Relaxed point defects in RhZr2Te6 (C2/m)

Each is one defect in a periodic cell, named by the atoms that it adds and removes. Nearby atoms may have rearranged, and its site needn't be the most stable one. Unless it was free, the lattice is the bulk crystal's, which may come from another functional.

One Zr vacancy (Rh6Te36Zr11), relaxed in r2SCAN:
53
Lattice="6.1277 0 14.4309 -3.5703 -5.8997 14.6804 7.1405 0 -29.3608" pbc="T T T"
Zr 7.492 0 -22.056
Te 5.156 0 -20.212
Te 9.188 0 -16.617
Te 5.473 -2.038 -16.329
Rh 13.13 0 -15.013
Te 4.934 0 -14.207
Te 4.404 -3.863 -13.239
Te 7.973 -1.902 -13.014
Te 11.283 0 -13.011
Te 8.989 -3.927 -9.345
Te 8.987 0 -9.341
Te 2.684 -3.931 -9.125
Te 6.109 -1.963 -9.138
Te 2.693 0 -9.127
Rh 6.974 -3.931 -7.466
Zr 10.047 -1.964 -7.538
Rh 6.974 0 -7.458
Zr 3.939 -1.971 -7.372
Te 7.848 -1.97 -5.793
Te 4.981 -3.94 -5.569
Te 4.979 0 -5.568
Te 1.591 -1.966 -5.537
Te 8.588 0 -2.162
Te 8.8 -3.984 -2.064
Te 5.405 -1.992 -1.945
Te 2.057 0 -1.715
Te 1.903 -3.862 -1.648
Rh 9.371 -1.971 -0.416
Zr 6.731 0 -0.154
Zr 6.703 -3.943 -0.145
Zr 3.401 -1.953 0.051
Te 0.834 -2.037 1.441
Te 4.403 -3.998 1.666
Te 7.721 -1.912 1.682
Te 4.424 0 1.858
Te 5.418 -1.972 5.336
Te 2.539 -3.936 5.543
Te 2.532 0 5.547
Te -0.886 -1.969 5.555
Zr 6.477 -3.936 7.143
Zr 6.482 0 7.135
Rh 3.404 -1.968 7.215
Zr 0.369 -3.928 7.309
Te 4.278 -3.93 8.887
Te 4.28 0 8.875
Te -1.979 -3.933 9.143
Te 1.411 -1.96 9.111
Te 5.229 -1.915 12.616
Te 1.835 -3.908 12.736
Rh 5.8 -3.928 14.264
Zr 3.133 -1.957 14.535
Zr -0.17 -3.947 14.731
Te 4.151 -3.987 16.363
